Relaxed structures: Pa-3 RuTe2(110) on P21/m ZrSe3(001)

1 cell of RuTe2(110) on 3 of ZrSe3(001), with [001] along [1-10]; the film is strained by +3.4% and +1.5% in the plane and −1.3% along its normal. The learned potential PET-MAD placed the film on the substrate, for up to three pairs of terminations. DFT then relaxed up to 6 Å on each side of the interface, with the rest of the substrate held and the rest of the film rigid, and the same atoms of each slab alone.

The interface (20 Ru, 54 Se, 40 Te and 18 Zr atoms), relaxed in r2SCAN+rVV10:
132
Lattice="3.761 5.4177 0 -7.522 5.4177 0 0 0 64" pbc="T T F"
Se -2.828 2.155 7.286
Se 0.933 2.155 7.286
Se -6.58 5.232 7.261
Se -2.819 5.232 7.261
Se 0.942 5.232 7.261
Se -2.828 7.573 7.286
Zr -0.943 0.978 8.906
Zr -4.704 6.396 8.906
Zr -0.943 6.396 8.906
Se -4.701 3.69 9.893
Se -0.94 3.69 9.893
Se -4.701 9.107 9.893
Se -6.583 6.395 10.889
Se -2.822 6.395 10.889
Se 0.939 6.395 10.889
Zr -2.821 3.688 11.875
Zr 0.94 3.688 11.875
Zr -2.821 9.106 11.875
Se -0.94 2.49 13.479
Se -4.701 4.844 13.537
Se -0.94 4.844 13.537
Se 2.821 4.844 13.537
Se -4.701 7.908 13.479
Se -0.94 7.907 13.479
Se -6.582 6.474 16.716
Se -2.821 6.474 16.716
Se 0.94 6.474 16.716
Se -2.821 3.41 16.773
Se 0.94 3.41 16.773
Se -2.821 8.828 16.773
Zr -0.94 2.211 18.378
Zr -4.701 7.629 18.378
Zr -0.94 7.629 18.378
Se -4.701 4.924 19.35
Se -0.94 4.924 19.35
Se 2.821 4.924 19.35
Se -2.821 2.209 20.366
Se 0.94 2.209 20.366
Se -2.821 7.627 20.366
Zr -6.582 4.922 21.339
Zr -2.821 4.922 21.339
Zr 0.94 4.922 21.339
Se -4.701 3.724 22.943
Se -0.94 3.724 22.943
Se -4.701 9.141 22.943
Se -4.701 6.078 23
Se -0.94 6.078 23
Se 2.821 6.078 23
Se -2.821 2.29 26.18
Se 0.94 2.29 26.18
Se -2.821 4.644 26.237
Se 0.94 4.644 26.237
Se -2.821 7.708 26.18
Se -2.821 10.062 26.237
Zr -4.701 3.445 27.842
Zr -0.94 3.445 27.842
Zr -4.701 8.863 27.842
Se -0.946 0.729 28.823
Se -4.699 6.153 28.831
Se -0.937 6.162 28.828
Se -2.831 3.442 29.817
Se 0.95 3.436 29.814
Se -2.83 8.853 29.831
Zr -6.603 6.142 30.818
Zr 0.945 6.144 30.831
Zr -2.797 6.162 30.823
Se -4.7 4.837 32.302
Se -0.952 4.818 32.341
Se -0.922 2.02 32.351
Se -4.726 7.377 32.412
Se 2.712 4.883 32.511
Se -0.854 7.348 32.517
Te -2.551 9.203 34.528
Te -2.337 3.399 35.445
Te -3.174 6.119 35.486
Ru 3.03 4.947 35.56
Ru -0.905 7.622 35.559
Te 0.514 5.435 36.434
Te 0.635 1.496 36.467
Ru -0.855 3.42 37.635
Ru -4.615 6.225 37.661
Te -4.16 8.95 37.691
Te -1.294 8.931 37.724
Te -2.241 5.507 38.77
Te 1.505 6.824 38.774
Te 0.56 3.472 39.895
Ru 2.898 4.826 39.919
Te -6.047 6.182 39.918
Ru -0.842 7.524 39.904
Te -3.216 4.133 41.047
Te -3.211 8.197 41.014
Te -0.393 6.145 42.146
Ru -0.851 3.461 42.151
Ru -4.614 6.174 42.151
Te 2.453 6.19 42.154
Te 1.511 2.796 43.255
Te -2.249 9.563 43.289
Te -2.276 3.457 44.393
Ru 2.91 4.815 44.393
Te -3.186 6.174 44.386
Ru -0.849 7.522 44.39
Te 0.546 1.424 45.526
Te 0.55 5.488 45.494
Ru -0.853 3.466 46.631
Ru -4.612 6.17 46.631
Te -4.154 8.854 46.626
Te -1.308 8.899 46.634
Te -2.25 5.504 47.735
Te 1.512 6.854 47.769
Te 0.575 3.466 48.867
Ru 2.912 4.813 48.87
Te -6.037 6.166 48.873
Ru -0.851 7.524 48.873
Te -3.216 4.133 50.007
Te -3.211 8.197 49.974
Ru -0.851 3.461 51.111
Te -0.393 6.145 51.106
Ru -4.614 6.174 51.111
Te 2.453 6.19 51.114
Te 1.491 2.79 52.245
Te -2.258 9.574 52.266
Te -2.283 3.441 53.295
Te -3.155 6.202 53.295
Ru 2.875 4.796 53.361
Ru -0.831 7.527 53.352
Te 0.568 5.55 54.534
Te 0.486 1.383 54.586
Ru -0.868 3.598 55.358
Ru -4.528 6.131 55.413
Te -4.218 8.732 55.588
Te -1.379 8.871 55.622
Te -2.53 5.016 56.649

The strained slab of Pa-3 RuTe2(110) alone (20 Ru and 40 Te atoms), relaxed in r2SCAN+rVV10:
60
Lattice="3.761 5.4177 0 -7.522 5.4177 0 0 0 35.84" pbc="T T F"
Te -2.609 9.072 6.829
Te -2.36 3.291 7.841
Te -3.224 6.051 7.803
Ru -0.923 7.554 8.026
Ru 3.009 4.76 8.057
Te 0.597 1.394 8.845
Te 0.509 5.379 8.895
Ru -0.872 3.361 10.045
Ru -4.621 6.136 10.063
Te -4.172 8.807 10.132
Te -1.313 8.873 10.136
Te -2.259 5.435 11.16
Te 1.501 6.766 11.198
Te 0.55 3.4 12.294
Ru 2.891 4.75 12.331
Te -6.052 6.104 12.312
Ru -0.85 7.455 12.311
Te -3.222 4.063 13.449
Te -3.218 8.128 13.417
Te -0.4 6.076 14.549
Ru -0.857 3.392 14.553
Ru -4.621 6.105 14.554
Te 2.447 6.12 14.557
Te 1.505 2.726 15.658
Te -2.255 9.494 15.692
Te -2.283 3.387 16.796
Ru 2.904 4.746 16.796
Te -3.193 6.105 16.789
Ru -0.855 7.453 16.793
Te 0.539 1.355 17.929
Te 0.543 5.419 17.897
Ru -0.86 3.396 19.034
Ru -4.618 6.101 19.034
Te -4.161 8.785 19.029
Te -1.314 8.829 19.037
Te -2.256 5.435 20.138
Te 1.506 6.785 20.172
Te 0.568 3.396 21.269
Ru 2.906 4.744 21.273
Te -6.044 6.096 21.276
Ru -0.857 7.454 21.276
Te -3.222 4.063 22.409
Te -3.218 8.128 22.377
Ru -0.857 3.392 23.514
Ru -4.621 6.105 23.514
Te -0.4 6.076 23.509
Te 2.447 6.12 23.517
Te 1.484 2.721 24.648
Te -2.265 9.505 24.669
Te -2.29 3.372 25.698
Te -3.162 6.133 25.698
Ru 2.868 4.726 25.764
Ru -0.838 7.457 25.755
Te 0.562 5.481 26.937
Te 0.48 1.314 26.989
Ru -0.874 3.529 27.761
Ru -4.535 6.062 27.816
Te -4.224 8.662 27.991
Te -1.386 8.802 28.025
Te -2.537 4.947 29.052
